Relaxed surfaces of Pt3Ag (Pm-3m)

Miller indices refer to the conventional cell with roughly a = 4.0 Å. A slab's termination, or an adsorbate's site, needn't be the most stable one. Unless it was free, the lattice is the bulk crystal's, which may come from another functional.

A (111) slab (7 Ag and 21 Pt atoms), relaxed in r2SCAN:
28
Lattice="5.6116 0 0 2.8058 4.8598 0 0 0 28.1455" pbc="T T F"
Ag 0 0 6.969
Pt 2.806 0.006 7.264
Pt 1.408 2.427 7.264
Pt 4.203 2.427 7.264
Pt 1.381 0.798 9.496
Pt 4.23 0.798 9.496
Ag 5.612 3.24 9.515
Pt 2.806 3.265 9.496
Ag 2.806 1.62 11.78
Pt 5.612 1.62 11.782
Pt 4.209 4.05 11.782
Pt 7.014 4.05 11.782
Ag 0 0 14.073
Pt 2.806 0 14.073
Pt 1.403 2.43 14.073
Pt 4.209 2.43 14.073
Pt 1.403 0.81 16.364
Pt 4.208 0.81 16.364
Pt 2.806 3.239 16.364
Ag 5.612 3.24 16.366
Ag 2.806 1.62 18.631
Pt 5.612 1.595 18.649
Pt 4.187 4.062 18.649
Pt 7.036 4.062 18.649
Pt 4.214 2.433 20.882
Pt 7.009 2.433 20.882
Pt 5.612 4.854 20.882
Ag 0 0 21.177

A (110) slab (12 Ag and 36 Pt atoms), relaxed in r2SCAN:
48
Lattice="5.6116 0 0 0 7.936 0 0 0 31.2348" pbc="T T F"
Pt 1.419 5.952 7.495
Pt 4.192 5.952 7.495
Ag 0 0.237 8.298
Ag 0 3.731 8.298
Pt 2.806 0.014 8.663
Pt 2.806 3.954 8.663
Pt 1.421 1.984 9.896
Pt 4.191 1.984 9.896
Pt 1.358 5.952 10.107
Pt 4.254 5.952 10.107
Pt 0 0.054 11.347
Pt 0 3.914 11.347
Ag 2.806 0.036 11.427
Ag 2.806 3.932 11.427
Pt 1.391 1.984 12.806
Pt 4.221 1.984 12.806
Pt 1.401 5.952 12.813
Pt 4.21 5.952 12.813
Ag 0 -0.001 14.199
Pt 2.806 0.011 14.22
Ag 0 3.969 14.199
Pt 2.806 3.957 14.22
Pt 1.398 1.984 15.629
Pt 4.213 1.984 15.629
Pt 1.407 5.952 15.606
Pt 4.204 5.952 15.606
Ag 2.806 0.001 17.036
Pt 0 3.979 17.015
Ag 2.806 3.967 17.036
Pt 0 7.925 17.015
Pt 1.404 1.984 18.422
Pt 4.207 1.984 18.422
Pt 1.415 5.952 18.429
Pt 4.196 5.952 18.429
Ag 0 4.004 19.808
Ag 0 7.9 19.808
Pt 2.806 4.022 19.888
Pt 2.806 7.882 19.888
Pt 1.448 1.984 21.127
Pt 4.164 1.984 21.127
Pt 1.385 5.952 21.339
Pt 4.227 5.952 21.339
Pt 0 3.982 22.572
Pt 0 7.922 22.572
Ag 2.806 4.205 22.937
Ag 2.806 7.699 22.937
Pt 1.387 1.984 23.74
Pt 4.225 1.984 23.74

A (221) slab (16 Ag and 48 Pt atoms), relaxed in r2SCAN:
64
Lattice="5.6116 0 0 0 16.8348 0 0 0 24.9813" pbc="T T F"
Pt 1.361 1.184 7.425
Pt 4.25 1.184 7.425
Ag 2.806 15.685 7.612
Ag 0 7.563 7.779
Pt 0 15.736 7.939
Pt 2.806 7.429 8.046
Pt 1.374 5.245 8.623
Pt 4.237 5.245 8.623
Pt 1.41 13.515 8.592
Pt 4.202 13.515 8.592
Ag 0 11.153 8.873
Ag 2.806 2.911 9.008
Pt 0 2.949 9.068
Pt 2.806 11.262 9.21
Pt 1.409 8.949 9.787
Pt 4.203 8.949 9.787
Pt 1.422 0.436 9.899
Pt 4.189 0.436 9.899
Pt 2.806 14.95 10.526
Ag 2.806 6.59 10.624
Pt 0 6.652 10.581
Ag 0 14.913 10.551
Pt 1.404 4.224 11.189
Pt 4.207 4.224 11.189
Pt 1.386 12.593 11.193
Pt 4.226 12.593 11.193
Ag 0 1.898 11.779
Pt 2.806 1.914 11.758
Pt 0 10.298 11.756
Ag 2.806 10.268 11.818
Pt 1.396 16.356 12.449
Pt 4.216 16.356 12.449
Pt 1.396 7.961 12.532
Pt 4.216 7.961 12.532
Ag 0 5.584 13.202
Pt 2.806 5.568 13.224
Pt 0 14.019 13.226
Ag 2.806 14.049 13.163
Pt 1.404 3.258 13.793
Pt 4.207 3.258 13.793
Pt 1.386 11.724 13.788
Pt 4.226 11.724 13.788
Pt 0 0.83 14.4
Ag 2.806 0.893 14.358
Ag 0 9.404 14.43
Pt 2.806 9.367 14.455
Pt 1.422 7.046 15.082
Pt 4.189 7.046 15.082
Pt 1.409 15.368 15.195
Pt 4.203 15.368 15.195
Pt 2.806 13.055 15.772
Pt 0 4.534 15.913
Ag 2.806 4.571 15.974
Ag 0 13.164 16.108
Pt 1.374 2.237 16.358
Pt 4.237 2.237 16.358
Pt 1.41 10.802 16.389
Pt 4.202 10.802 16.389
Pt 2.806 0.053 16.935
Pt 0 8.581 17.042
Ag 0 16.754 17.203
Ag 2.806 8.632 17.369
Pt 1.361 6.298 17.556
Pt 4.25 6.298 17.556

A (211) slab (7 Ag and 21 Pt atoms), relaxed in r2SCAN with the first 12 atoms held:
28
Lattice="5.6116 0 0 0 6.8728 0 0 0 24.9295" pbc="T T F"
Pt 1.403 2.291 10.44
Pt 4.209 2.291 10.44
Ag 0 4.582 11.25
Pt 2.806 4.582 11.25
Pt 1.403 0 12.06
Pt 4.209 0 12.06
Pt 0 2.291 12.87
Ag 2.806 2.291 12.87
Pt 1.403 4.582 13.68
Pt 4.209 4.582 13.68
Ag 0 0 14.49
Pt 2.806 0 14.49
Pt 1.39 0.065 7.403
Pt 4.221 0.065 7.403
Ag 0 2.422 7.761
Pt 2.806 2.316 8.08
Pt 1.419 4.573 8.753
Pt 4.193 4.573 8.753
Pt 0 0.014 9.692
Ag 2.806 6.844 9.703
Pt 1.388 2.349 15.263
Pt 4.224 2.349 15.263
Pt 0 4.611 16.127
Ag 2.806 4.512 16.41
Pt 1.376 6.789 16.868
Pt 4.236 6.789 16.868
Pt 2.806 2 17.538
Ag 0 2.258 17.739
